Relaxed point defects in La2ZnNiO6 (P21/c)

Each is one defect in a periodic cell, named by the atoms that it adds and removes. Nearby atoms may have rearranged, and its site needn't be the most stable one. Unless it was free, the lattice is the bulk crystal's, which may come from another functional.

One O vacancy (La16Ni8O47Zn8, charge +2), loosely relaxed in r2SCAN:
79
Lattice="0 -10.8572 0 5.485 -5.4286 -7.6667 5.5494 -5.4286 7.6981" pbc="T T T"
O 5.165 -10.853 -5.682
La 5.498 -8.196 -5.749
O 5.207 -5.272 -5.708
La 5.428 -13.547 -5.62
O 6.82 -12.19 -4.078
O 6.866 -9.578 -4.1
O 6.734 -6.81 -4.083
O 6.898 -15.034 -4.019
Ni 5.505 -16.272 -3.829
Ni 5.524 -10.849 -3.837
Zn 2.734 -8.153 -3.815
Zn 8.256 -8.15 -3.82
O 4.249 -14.897 -3.56
O 4.196 -12.161 -3.618
O 4.246 -9.495 -3.597
O 4.098 -6.667 -3.612
O 5.823 -16.334 -1.972
La 2.823 -10.888 -2.001
O 5.86 -10.849 -1.99
La 2.763 -5.334 -1.967
La 8.272 -16.209 -1.871
La 5.528 -13.533 -1.881
La 8.287 -10.816 -1.896
La 5.52 -8.116 -1.948
O 7.943 -13.592 -1.823
O 2.337 -8.27 -1.793
O 7.941 -8.174 -1.827
O 2.382 -2.696 -1.832
O 4.088 -14.864 -0.27
O 4.084 -12.245 -0.268
O 4.039 -9.456 -0.267
O 3.999 -6.777 -0.268
O 9.733 -20.224 -0.23
O 9.509 -17.605 -0.234
O 9.639 -14.84 -0.22
O 9.533 -12.23 -0.229
Ni 8.281 -18.997 0.023
Ni 8.275 -13.577 0.023
Ni 2.767 -13.544 0.01
Zn 5.52 -10.852 0.008
Zn 10.976 -10.911 0.023
Ni 2.813 -8.109 -0.02
Zn 0.011 -5.445 -0.002
Zn 5.513 -5.431 0.018
O 6.995 -14.941 0.259
O 6.911 -12.313 0.269
O 1.479 -12.149 0.323
O 7.025 -9.517 0.281
O 1.315 -7.048 0.275
O 6.88 -6.903 0.261
O 1.462 -4.032 0.277
O 3.048 -8.267 1.806
O 8.591 -18.967 1.875
La 8.264 -16.315 1.909
O 3.142 -13.568 1.853
La 5.58 -13.622 1.926
O 8.617 -13.56 1.869
La 8.257 -10.928 1.929
La 2.726 -5.441 1.922
La 2.824 -10.954 2.049
O 5.22 -10.849 2.007
La 5.575 -8.2 1.964
O 5.164 -5.444 2.01
O 6.907 -15.031 3.568
O 6.784 -12.235 3.623
O 6.932 -9.618 3.609
O 6.815 -6.782 3.608
Zn 2.787 -8.131 3.838
Ni 5.544 -16.279 3.864
Ni 5.542 -10.849 3.855
Zn 8.281 -8.142 3.87
O 4.266 -14.924 4.106
O 4.116 -12.068 4.077
O 4.284 -9.472 4.089
O 4.179 -6.685 4.127
O 5.943 -16.265 5.749
La 5.457 -13.471 5.724
O 5.879 -10.859 5.707
La 5.492 -8.114 5.771

One O vacancy (La16Ni8O47Zn8, charge +3, atomic moments summing to 0.9 μB), loosely relaxed in r2SCAN:
79
Lattice="0 -10.8572 0 5.485 -5.4286 -7.6667 5.5494 -5.4286 7.6981" pbc="T T T"
La 5.494 -8.186 -5.752
O 5.171 -10.852 -5.683
O 5.216 -5.28 -5.706
La 5.437 -13.546 -5.622
O 6.832 -12.18 -4.08
O 6.856 -9.565 -4.093
O 6.735 -6.808 -4.07
O 6.885 -15.031 -4.001
Ni 5.5 -16.275 -3.823
Ni 5.524 -10.848 -3.836
Zn 2.731 -8.154 -3.81
O 4.242 -14.9 -3.565
O 4.196 -12.159 -3.612
O 4.244 -9.493 -3.599
O 4.08 -6.667 -3.604
O 5.809 -16.34 -1.967
La 2.821 -10.891 -1.992
O 5.858 -10.853 -1.989
La 2.755 -5.326 -1.962
La 8.268 -16.217 -1.871
La 5.525 -13.539 -1.881
La 8.291 -10.826 -1.897
La 5.531 -8.124 -1.949
O 7.963 -13.595 -1.831
O 2.334 -8.301 -1.781
O 7.963 -8.185 -1.83
O 2.389 -2.701 -1.837
O 4.079 -14.863 -0.265
O 4.084 -12.243 -0.265
O 4.063 -9.435 -0.267
O 4.005 -6.773 -0.254
O 9.745 -20.226 -0.225
O 9.521 -17.613 -0.225
O 9.633 -14.845 -0.216
O 9.539 -12.237 -0.214
Ni 8.287 -19 0.023
Ni 8.274 -13.579 0.022
Ni 2.765 -13.536 0.009
Zn 5.521 -10.852 0.009
Zn 10.979 -10.911 0.024
Ni 2.822 -8.097 -0.023
Zn 0.011 -5.44 0
Zn 5.512 -5.43 0.02
O 6.988 -14.936 0.245
O 6.917 -12.31 0.258
O 1.488 -12.134 0.315
O 7.025 -9.515 0.275
O 1.338 -7.02 0.267
O 6.89 -6.903 0.25
O 1.449 -4.012 0.267
O 3.005 -8.317 1.795
O 8.588 -18.97 1.876
La 8.264 -16.314 1.911
O 3.132 -13.583 1.855
La 5.583 -13.611 1.922
O 8.601 -13.56 1.876
La 8.26 -10.923 1.936
La 2.727 -5.408 1.921
O 5.231 -10.856 2.005
La 5.574 -8.201 1.96
O 5.177 -5.436 2.004
La 2.822 -10.955 2.052
O 6.908 -15.026 3.576
O 6.783 -12.234 3.64
O 6.927 -9.612 3.609
O 6.815 -6.783 3.604
Zn 2.785 -8.128 3.829
Zn 2.772 -2.718 3.846
Ni 5.543 -16.282 3.861
Ni 5.54 -10.847 3.855
Zn 8.284 -8.138 3.866
O 4.263 -14.93 4.101
O 4.114 -12.067 4.075
O 4.282 -9.469 4.075
O 4.178 -6.691 4.104
O 5.926 -16.29 5.744
La 5.45 -13.473 5.718
O 5.865 -10.852 5.709
La 5.495 -8.122 5.769

One O vacancy (La16Ni8O47Zn8, charge +1, atomic moments summing to 0.9 μB), relaxed in r2SCAN:
79
Lattice="0 -10.8572 0 5.485 -5.4286 -7.6667 5.5494 -5.4286 7.6981" pbc="T T T"
O 5.146 -10.842 -5.68
La 5.516 -8.199 -5.74
O 5.184 -5.275 -5.712
La 5.431 -13.551 -5.629
O 6.813 -12.193 -4.094
O 6.885 -9.595 -4.126
O 6.743 -6.8 -4.097
O 6.89 -15.031 -4.045
Ni 5.509 -16.267 -3.834
Ni 5.527 -10.846 -3.84
Zn 2.734 -8.154 -3.816
Zn 8.252 -8.152 -3.819
O 4.19 -12.152 -3.612
O 4.259 -9.483 -3.583
O 4.103 -6.668 -3.597
O 4.247 -14.897 -3.549
O 5.849 -16.304 -1.993
La 2.826 -10.87 -1.985
O 5.876 -10.862 -1.995
La 8.272 -16.217 -1.877
La 5.516 -13.531 -1.879
La 8.287 -10.804 -1.908
La 5.482 -8.085 -1.906
La 2.794 -5.354 -1.931
O 7.928 -13.591 -1.826
O 2.316 -8.283 -1.814
O 7.916 -8.171 -1.828
O 2.388 -2.696 -1.831
O 4.08 -12.242 -0.266
O 4.051 -9.479 -0.278
O 4.037 -6.718 -0.272
O 9.723 -20.228 -0.246
O 9.5 -17.604 -0.245
O 4.091 -14.838 -0.25
O 9.642 -14.838 -0.235
O 9.531 -12.23 -0.244
Ni 8.279 -18.997 0.02
Ni 8.275 -13.578 0.02
Ni 2.771 -13.538 0.012
Zn 5.52 -10.852 0.007
Zn 10.973 -10.907 0.023
Ni 2.768 -8.158 -0.009
Zn 0.009 -5.45 -0.003
Zn 5.512 -5.43 0.016
O 6.996 -14.942 0.266
O 6.911 -12.313 0.279
O 1.469 -12.146 0.32
O 7.023 -9.516 0.289
O 1.279 -7.057 0.296
O 6.89 -6.905 0.265
O 1.467 -4.038 0.278
O 3.063 -8.291 1.836
O 8.599 -18.969 1.873
La 8.254 -16.322 1.908
O 3.142 -13.554 1.855
La 5.568 -13.628 1.926
O 8.634 -13.56 1.867
La 8.251 -10.922 1.939
La 2.734 -5.478 1.888
La 2.825 -10.939 2.031
O 5.216 -10.843 2.013
La 5.552 -8.192 1.953
O 5.167 -5.45 2.025
O 6.908 -15.035 3.553
O 6.783 -12.238 3.607
O 6.926 -9.613 3.598
O 6.809 -6.79 3.607
Zn 2.784 -8.135 3.84
Ni 5.544 -16.279 3.865
Ni 5.548 -10.85 3.86
Zn 8.28 -8.145 3.872
O 4.276 -14.915 4.111
O 4.122 -12.07 4.083
O 4.291 -9.476 4.112
O 4.177 -6.684 4.136
La 5.476 -13.475 5.729
O 5.904 -10.867 5.709
O 5.949 -16.265 5.752
La 5.508 -8.114 5.768

One La vacancy (La15Ni8O48Zn8, charge -3), loosely relaxed in r2SCAN:
79
Lattice="0 -10.8572 0 5.485 -5.4286 -7.6667 5.5494 -5.4286 7.6981" pbc="T T T"
La 5.496 -13.648 -5.729
O 5.135 -10.839 -5.699
La 5.492 -8.169 -5.701
O 5.146 -5.42 -5.707
O 6.777 -12.226 -4.171
O 6.911 -15.048 -4.11
O 6.909 -9.639 -4.134
O 6.79 -6.792 -4.101
Ni 5.519 -16.284 -3.86
Zn 8.247 -13.547 -3.803
Ni 5.521 -10.873 -3.849
Zn 8.253 -8.166 -3.789
Zn 2.73 -8.081 -3.781
Zn 2.731 -2.828 -3.763
O 4.346 -14.837 -3.725
O 4.22 -6.76 -3.714
O 4.126 -12.116 -3.604
O 4.259 -9.5 -3.569
O 5.902 -16.281 -2.008
O 5.89 -10.943 -1.998
La 8.325 -16.227 -1.892
La 5.382 -13.602 -1.914
La 2.789 -10.827 -1.924
La 8.309 -10.791 -1.89
La 5.369 -7.972 -1.918
O 7.844 -13.586 -1.815
O 2.446 -8.314 -1.827
O 7.833 -8.153 -1.82
O 2.431 -2.555 -1.817
O 9.681 -20.216 -0.293
O 9.639 -14.82 -0.25
O 9.526 -12.211 -0.255
O 9.525 -17.62 -0.237
O 4.015 -12.173 -0.21
O 4.147 -9.434 -0.241
O 4.22 -14.72 -0.096
O 4.122 -6.885 -0.1
Ni 8.26 -13.574 0.029
Ni 2.757 -13.545 0.031
Zn 5.552 -10.863 0.003
Ni 2.769 -8.174 0.02
Ni 8.271 -8.145 0.016
Zn 0.08 -5.414 -0.043
Zn 5.447 -5.416 -0.042
O 7.017 -14.967 0.293
O 6.898 -12.321 0.349
O 1.495 -9.531 0.276
O 7.049 -9.541 0.321
O 1.346 -6.958 0.286
O 6.902 -6.878 0.293
O 1.437 -3.997 0.326
O 1.379 -1.438 0.308
La 2.735 -5.484 1.761
O 8.624 -18.987 1.865
La 5.528 -13.656 1.937
O 8.62 -13.577 1.878
O 3.101 -13.539 1.885
La 2.753 -10.905 1.928
O 3.102 -8.172 1.867
La 5.525 -8.169 1.907
La 8.261 -16.356 1.952
O 5.16 -10.848 1.998
O 5.163 -5.41 2.033
La 8.248 -10.928 2.077
O 6.823 -9.558 3.539
O 6.931 -15.045 3.599
O 6.721 -12.263 3.571
O 6.801 -6.806 3.581
Ni 5.542 -16.29 3.878
Ni 5.501 -10.851 3.851
O 4.125 -12.103 4.107
O 4.244 -9.473 4.1
O 4.315 -14.889 4.184
O 4.171 -6.69 4.159
O 5.93 -16.353 5.71
O 5.734 -10.848 5.694
La 5.615 -13.404 5.773
La 5.604 -8.17 5.772
Zn 5.535 -5.427 7.673

One La vacancy (La15Ni8O48Zn8, charge -2, atomic moments summing to 0.9 μB), loosely relaxed in r2SCAN:
79
Lattice="0 -10.8572 0 5.485 -5.4286 -7.6667 5.5494 -5.4286 7.6981" pbc="T T T"
La 5.496 -13.644 -5.734
O 5.138 -10.838 -5.697
La 5.487 -8.167 -5.703
O 5.16 -5.42 -5.704
O 6.775 -12.225 -4.161
O 6.913 -15.046 -4.096
O 6.902 -9.632 -4.123
O 6.794 -6.791 -4.089
Ni 5.517 -16.283 -3.852
Zn 8.25 -13.548 -3.805
Ni 5.518 -10.871 -3.846
Zn 8.257 -8.165 -3.794
Zn 2.73 -8.081 -3.782
Zn 2.731 -2.824 -3.769
O 4.344 -14.837 -3.728
O 4.23 -6.771 -3.727
O 4.129 -12.118 -3.604
O 4.254 -9.501 -3.566
O 5.886 -16.282 -2.004
O 5.88 -10.94 -1.994
La 8.305 -16.229 -1.888
La 5.396 -13.598 -1.914
La 2.788 -10.828 -1.925
La 8.3 -10.795 -1.881
La 5.391 -7.988 -1.924
O 7.853 -13.583 -1.819
O 2.447 -8.311 -1.827
O 7.848 -8.153 -1.823
O 2.433 -2.557 -1.821
O 9.678 -20.224 -0.284
O 9.634 -14.825 -0.252
O 9.529 -12.213 -0.254
O 9.532 -17.622 -0.244
O 4.02 -12.182 -0.205
O 4.152 -9.428 -0.243
O 4.212 -14.727 -0.1
O 4.132 -6.895 -0.088
Ni 2.751 -13.558 0.022
Ni 8.259 -13.572 0.026
Zn 5.553 -10.861 0.007
Ni 2.763 -8.167 0.013
Ni 8.274 -8.143 0.014
Zn 0.074 -5.416 -0.034
Zn 5.449 -5.414 -0.04
O 7.013 -14.962 0.287
O 6.902 -12.315 0.345
O 1.499 -9.53 0.271
O 7.048 -9.534 0.316
O 1.35 -6.951 0.282
O 6.909 -6.871 0.284
O 1.429 -3.999 0.313
O 1.381 -1.44 0.302
La 2.728 -5.486 1.789
O 8.622 -18.981 1.866
La 8.259 -16.349 1.946
La 5.535 -13.652 1.93
O 3.094 -13.55 1.882
O 8.615 -13.579 1.878
La 2.747 -10.908 1.93
O 3.097 -8.168 1.868
La 5.533 -8.164 1.9
O 5.159 -10.849 2.003
O 5.163 -5.41 2.03
La 8.254 -10.926 2.066
O 6.825 -9.553 3.535
O 6.928 -15.042 3.603
O 6.729 -12.259 3.574
O 6.801 -6.806 3.586
Ni 5.542 -16.289 3.876
Ni 5.515 -10.846 3.852
O 4.133 -12.106 4.109
O 4.251 -9.471 4.101
O 4.31 -14.893 4.175
O 4.167 -6.686 4.154
O 5.921 -16.35 5.71
O 5.725 -10.855 5.69
La 5.604 -13.437 5.78
La 5.587 -8.149 5.78
Zn 5.537 -5.428 7.678

One Zn vacancy (La16Ni8O48Zn7, charge -2), relaxed in r2SCAN:
79
Lattice="0 -10.8572 0 5.485 -5.4286 -7.6667 5.5494 -5.4286 7.6981" pbc="T T T"
La 5.53 -13.781 -5.833
La 5.523 -8.125 -5.813
O 5.1 -10.779 -5.669
O 5.227 -5.433 -5.622
O 6.688 -12.284 -4.152
O 6.936 -15.074 -4.095
O 6.882 -9.615 -4.122
O 6.758 -6.835 -4.086
Ni 5.53 -16.294 -3.81
Zn 2.743 -13.571 -3.834
Ni 5.49 -10.851 -3.825
Zn 2.744 -8.143 -3.834
O 4.289 -14.895 -3.574
O 4.125 -6.661 -3.555
O 4.069 -12.056 -3.516
O 4.251 -9.468 -3.504
O 5.921 -16.316 -1.964
O 5.94 -10.888 -1.983
La 8.325 -16.211 -1.909
La 5.485 -13.474 -1.936
O 2.382 -8.143 -1.851
La 5.485 -8.08 -1.913
La 2.776 -5.357 -1.922
O 2.385 -2.741 -1.859
O 7.902 -13.585 -1.815
La 2.657 -10.786 -1.85
La 8.39 -10.777 -1.796
O 7.907 -8.158 -1.803
O 4.175 -14.807 -0.317
O 9.675 -14.806 -0.257
O 4.008 -12.185 -0.282
O 4.158 -9.375 -0.279
O 4 -6.738 -0.295
O 9.621 -20.211 -0.165
O 9.511 -17.611 -0.227
O 9.48 -12.216 -0.169
Ni 2.775 -13.582 -0.018
Ni 8.266 -13.584 0.036
Zn 5.518 -10.858 0.014
Ni 2.771 -8.131 -0.005
Ni 8.262 -8.134 0.048
Zn 0.001 -5.43 -0.001
Zn 5.518 -5.429 0.016
O 1.558 -9.501 0.198
O 1.417 -1.503 0.195
O 7.036 -14.978 0.325
O 6.88 -12.341 0.31
O 7.029 -9.531 0.314
O 1.36 -6.911 0.286
O 6.861 -6.908 0.347
O 1.524 -4.104 0.257
O 3.128 -13.555 1.833
La 2.647 -10.937 1.831
O 3.134 -8.13 1.845
O 8.651 -18.976 1.889
La 5.551 -13.636 1.942
O 8.655 -13.575 1.881
La 8.383 -10.934 1.877
La 2.713 -5.508 1.936
La 8.26 -16.359 1.954
O 5.1 -10.827 2.012
La 5.55 -8.24 1.966
O 5.115 -5.4 1.994
O 6.786 -12.247 3.534
O 6.968 -9.66 3.546
O 6.911 -15.053 3.586
O 6.746 -6.821 3.604
Zn 2.775 -8.143 3.849
Ni 5.506 -5.421 3.84
Zn 2.775 -2.715 3.848
Ni 5.546 -10.864 3.854
O 4.277 -14.881 4.115
O 4.154 -12.101 4.148
O 4.1 -6.641 4.125
O 4.348 -9.432 4.18
O 5.808 -16.281 5.653
O 5.935 -10.935 5.698
La 5.511 -13.586 5.842
La 5.506 -7.936 5.861

One Ni vacancy (La16Ni7O48Zn8, charge -4), loosely relaxed in r2SCAN:
79
Lattice="0 -10.8572 0 5.485 -5.4286 -7.6667 5.5494 -5.4286 7.6981" pbc="T T T"
O 5.214 -5.463 -5.859
O 5.169 -10.716 -5.678
La 5.547 -13.905 -5.615
La 5.545 -8.115 -5.624
O 6.677 -12.295 -4.117
O 7.084 -14.977 -4.021
O 6.977 -9.722 -4.024
O 6.858 -6.961 -4.026
Ni 5.502 -10.856 -3.827
O 4.146 -14.752 -3.627
O 4.028 -11.993 -3.632
O 3.919 -6.736 -3.631
O 4.327 -9.418 -3.536
La 2.888 -5.295 -2.071
La 8.116 -16.163 -1.956
La 5.459 -13.599 -2.028
O 5.835 -10.999 -1.976
La 5.457 -7.808 -2.04
La 2.873 -10.768 -1.865
O 5.789 -16.251 -1.794
O 7.871 -13.588 -1.805
La 8.23 -10.766 -1.85
O 2.311 -8.267 -1.806
O 7.864 -8.171 -1.794
O 2.361 -2.651 -1.827
O 9.684 -20.209 -0.301
O 9.451 -17.555 -0.29
O 4.125 -14.798 -0.305
O 9.626 -14.839 -0.29
O 9.526 -12.208 -0.304
O 4.25 -9.286 -0.307
O 3.891 -6.692 -0.324
O 4.036 -12.211 -0.249
Zn 11.026 -16.286 0.024
Ni 2.759 -13.571 0.007
Ni 8.277 -13.571 0.023
Zn 5.526 -10.857 0.021
Ni 2.76 -8.141 0.007
Ni 8.276 -8.143 0.022
Zn 5.478 -5.433 0.1
O 7.026 -14.933 0.349
O 6.927 -12.303 0.336
O 1.628 -9.593 0.335
O 7.101 -9.588 0.336
O 1.268 -6.999 0.321
O 6.869 -6.933 0.345
O 1.483 -4.075 0.263
O 1.393 -1.488 0.319
O 8.688 -18.97 1.839
O 3.157 -13.636 1.84
O 3.209 -8.02 1.82
La 8.319 -16.373 1.897
La 5.547 -13.619 1.9
O 8.682 -13.553 1.85
La 5.572 -8.3 1.902
La 2.651 -5.521 1.875
La 8.438 -10.978 2.002
O 5.089 -10.856 2.016
O 5.062 -5.366 2.026
La 2.628 -10.991 2.083
O 6.975 -15.118 3.51
O 6.975 -9.698 3.545
O 6.702 -6.872 3.516
O 6.658 -12.327 3.591
Zn 8.24 -18.942 3.834
Zn 2.838 -8.088 3.839
Ni 5.534 -16.285 3.855
Zn 8.23 -13.625 3.872
Ni 5.534 -10.858 3.856
Zn 2.828 -2.771 3.877
O 4.409 -9.387 4.12
O 4.364 -14.843 4.196
O 4.091 -12.015 4.167
O 4.092 -6.595 4.204
O 6.005 -16.346 5.686
O 5.978 -10.856 5.695
La 5.496 -13.409 5.807
La 5.521 -8.096 5.813
Zn 5.59 -16.281 7.613

One Ni vacancy (La16Ni7O48Zn8, charge -3, atomic moments summing to 0.9 μB), loosely relaxed in r2SCAN:
79
Lattice="0 -10.8572 0 5.485 -5.4286 -7.6667 5.5494 -5.4286 7.6981" pbc="T T T"
O 5.218 -5.441 -5.851
O 5.163 -10.718 -5.675
La 5.542 -13.873 -5.641
La 5.533 -8.099 -5.648
O 6.695 -12.278 -4.124
O 7.064 -14.983 -4.011
O 6.95 -9.683 -4.034
O 6.863 -6.93 -4.011
Ni 5.501 -10.856 -3.826
O 4.139 -14.784 -3.642
O 4.054 -12.03 -3.621
O 3.938 -6.731 -3.641
O 4.309 -9.434 -3.529
La 8.126 -16.196 -1.956
La 5.468 -13.608 -2.007
O 5.841 -10.994 -1.978
La 5.46 -7.843 -2.01
La 2.874 -5.309 -2.041
La 2.867 -10.777 -1.859
O 5.788 -16.271 -1.803
O 7.881 -13.593 -1.812
La 8.229 -10.771 -1.841
O 2.336 -8.242 -1.82
O 7.867 -8.166 -1.8
O 2.38 -2.671 -1.837
O 9.683 -20.211 -0.297
O 9.46 -17.564 -0.287
O 4.123 -14.801 -0.287
O 9.625 -14.841 -0.276
O 9.527 -12.212 -0.291
O 4.241 -9.293 -0.3
O 3.903 -6.698 -0.307
O 4.037 -12.212 -0.239
Zn 11.026 -16.29 0.026
Ni 2.759 -13.571 0.006
Ni 8.277 -13.571 0.023
Zn 5.528 -10.853 0.019
Ni 2.759 -8.141 0.007
Ni 8.276 -8.143 0.022
Zn 5.486 -5.432 0.097
O 7.026 -14.932 0.334
O 6.928 -12.302 0.322
O 1.616 -9.587 0.319
O 7.093 -9.578 0.334
O 1.275 -6.994 0.315
O 6.871 -6.93 0.341
O 1.48 -4.071 0.254
O 1.397 -1.482 0.301
O 8.685 -18.977 1.844
O 3.182 -8.044 1.834
La 8.32 -16.372 1.891
O 3.137 -13.614 1.85
La 5.549 -13.611 1.898
O 8.672 -13.55 1.857
La 5.569 -8.297 1.902
La 2.653 -5.51 1.866
O 5.097 -10.857 2.015
La 8.433 -10.95 1.995
O 5.069 -5.371 2.025
La 2.644 -10.975 2.057
O 6.968 -15.107 3.513
O 6.964 -9.686 3.544
O 6.716 -6.861 3.51
O 6.682 -12.312 3.586
Zn 2.833 -8.098 3.842
Zn 8.241 -8.093 3.834
Zn 2.826 -13.619 3.877
Zn 8.234 -13.617 3.871
Ni 5.534 -10.857 3.856
Ni 5.534 -5.428 3.855
O 4.387 -9.401 4.124
O 4.349 -14.854 4.201
O 4.105 -12.029 4.166
O 4.098 -6.606 4.2
O 5.997 -16.342 5.686
O 5.972 -10.856 5.696
La 5.498 -13.415 5.809
La 5.519 -8.104 5.813
Zn 5.582 -16.282 7.615

One interstitial La atom (La17Ni8O48Zn8, charge +3), relaxed in r2SCAN:
81
Lattice="0 -10.8572 0 5.485 -5.4286 -7.6667 5.5494 -5.4286 7.6981" pbc="T T T"
La 5.44 -8.173 -5.966
La 5.525 -13.611 -5.746
O 5.111 -10.844 -5.735
O 5.051 -5.211 -5.707
O 6.726 -6.663 -4.6
O 7.016 -11.841 -4.283
O 6.827 -14.909 -4.036
O 6.14 -9.169 -3.965
Zn 2.806 -13.625 -3.888
Ni 5.407 -10.882 -3.89
Ni 5.511 -5.46 -3.935
O 4.42 -12.438 -3.745
O 4.146 -6.811 -3.708
O 3.899 -9.911 -3.583
O 4.197 -4.229 -3.463
Zn 7.652 -18.006 -3.106
O 6.18 -16.713 -2.177
La 2.656 -5.476 -2.123
O 5.804 -10.983 -2.006
La 8.519 -15.824 -1.851
La 5.479 -13.625 -1.934
La 2.757 -11.011 -1.867
O 7.898 -8.521 -1.876
O 2.449 -8.339 -1.905
La 5.253 -8.348 -1.917
O 2.526 -2.691 -1.904
O 8.002 -13.492 -1.831
La 8.249 -11.056 -1.402
O 4.019 -6.904 -0.419
O 4.129 -4.217 -0.434
O 9.431 -17.633 -0.318
O 9.685 -20.273 -0.21
Zn 5.651 -16.415 -0.191
O 4.063 -9.586 -0.212
O 9.702 -14.788 -0.144
O 4.169 -12.427 -0.143
O 9.669 -12.284 -0.053
Ni 2.741 -8.284 -0.085
Ni 2.813 -2.85 -0.065
Zn 10.99 -16.338 0.02
Zn 5.506 -10.951 0.021
Zn 0.06 -10.854 0.004
Ni 8.256 -8.222 -0.002
O 1.325 -7.004 0.032
O 1.462 -4.14 -0.007
Ni 8.294 -13.592 0.065
O 7.01 -14.948 0.154
O 1.514 -1.493 0.179
O 6.985 -12.302 0.274
O 1.493 -9.561 0.262
O 7.035 -9.618 0.332
O 6.848 -7.032 0.262
La 2.902 -5.738 1.211
O 8.616 -19.012 1.822
O 3.116 -8.173 1.766
O 3.084 -3.076 1.762
La 8.258 -16.435 1.868
La 5.604 -13.664 1.908
O 8.529 -13.586 1.88
La 2.843 -10.839 1.874
La 5.601 -8.274 1.931
O 5.258 -10.919 2.005
O 5.198 -5.472 1.965
La 8.253 -10.962 2.056
O 7.052 -15.207 3.431
O 6.751 -6.947 3.633
La 2.778 -4.271 3.642
O 6.742 -12.273 3.745
O 6.929 -9.674 3.663
Ni 5.651 -16.299 3.832
Zn 8.274 -13.718 3.835
Zn 2.789 -7.941 3.758
Ni 5.477 -10.855 3.852
O 4.839 -14.667 4.03
O 4.32 -9.34 3.98
O 3.989 -12.02 4.077
O 4.097 -6.449 4.218
O 5.953 -16.346 5.701
O 5.711 -10.783 5.69
La 5.652 -8.053 5.705
La 5.531 -13.467 5.841

One interstitial La atom (La17Ni8O48Zn8, charge +4, atomic moments summing to 0.9 μB), loosely relaxed in r2SCAN:
81
Lattice="0 -10.8572 0 5.485 -5.4286 -7.6667 5.5494 -5.4286 7.6981" pbc="T T T"
Zn 5.462 -10.9 -7.628
La 5.401 -8.188 -5.937
La 5.5 -13.598 -5.75
O 5.035 -10.796 -5.706
O 5.065 -5.163 -5.704
O 6.72 -6.672 -4.611
O 6.978 -11.803 -4.292
O 6.825 -14.896 -4.017
O 6.198 -9.212 -3.975
Ni 5.399 -10.865 -3.878
Ni 5.508 -5.451 -3.946
Zn 2.802 -2.781 -3.884
O 4.162 -6.814 -3.77
O 4.38 -12.407 -3.74
O 3.929 -9.849 -3.479
O 4.2 -4.23 -3.453
Zn 7.585 -17.924 -3.047
O 6.161 -16.72 -2.187
La 2.684 -5.497 -2.086
La 5.487 -13.607 -1.952
O 5.844 -10.993 -2.011
O 8.112 -13.441 -1.854
La 2.666 -11.007 -1.851
O 7.946 -8.48 -1.871
La 5.242 -8.362 -1.914
O 2.461 -8.184 -1.901
O 2.55 -2.68 -1.901
La 8.546 -15.802 -1.85
La 8.293 -11.06 -1.423
O 4.145 -4.212 -0.423
O 9.43 -17.613 -0.269
O 4.063 -6.917 -0.34
O 9.707 -20.251 -0.211
Zn 5.664 -16.421 -0.222
O 4.036 -9.598 -0.247
O 9.728 -14.772 -0.147
O 4.177 -12.429 -0.126
Ni 2.739 -8.269 -0.08
Ni 2.822 -2.855 -0.066
O 7.011 -14.943 0.029
Zn 0.036 -10.871 0.02
Zn 5.502 -10.943 -0.015
Ni 8.262 -8.221 0.002
O 1.487 -4.157 -0.008
Ni 8.295 -13.595 0.058
O 9.607 -12.256 0.09
O 1.475 -9.565 0.139
O 1.342 -6.98 0.103
O 6.986 -12.303 0.237
O 6.848 -7.049 0.249
O 1.495 -1.51 0.181
O 7.051 -9.632 0.3
La 2.969 -5.746 1.309
O 3.107 -3.072 1.749
O 8.589 -19.025 1.833
La 8.189 -16.442 1.84
La 5.612 -13.619 1.801
O 3.09 -8.236 1.765
O 8.408 -13.737 1.885
La 2.82 -10.849 1.852
La 5.593 -8.326 1.904
O 5.4 -5.376 1.916
O 5.251 -10.906 1.992
La 8.258 -10.961 2.054
O 6.668 -7.027 3.636
O 6.738 -12.294 3.696
O 6.935 -9.702 3.69
Zn 2.767 -7.961 3.743
La 2.858 -4.104 3.687
Ni 5.62 -16.368 3.805
O 7.159 -15.376 3.772
Zn 8.252 -13.697 3.841
Ni 5.475 -10.878 3.846
O 3.94 -6.312 3.864
O 5.018 -14.657 3.959
O 4.337 -9.342 3.989
O 3.969 -12.047 4.07
O 5.714 -10.844 5.698
La 5.702 -8.145 5.746
O 5.725 -5.681 5.7
La 5.536 -13.42 5.878
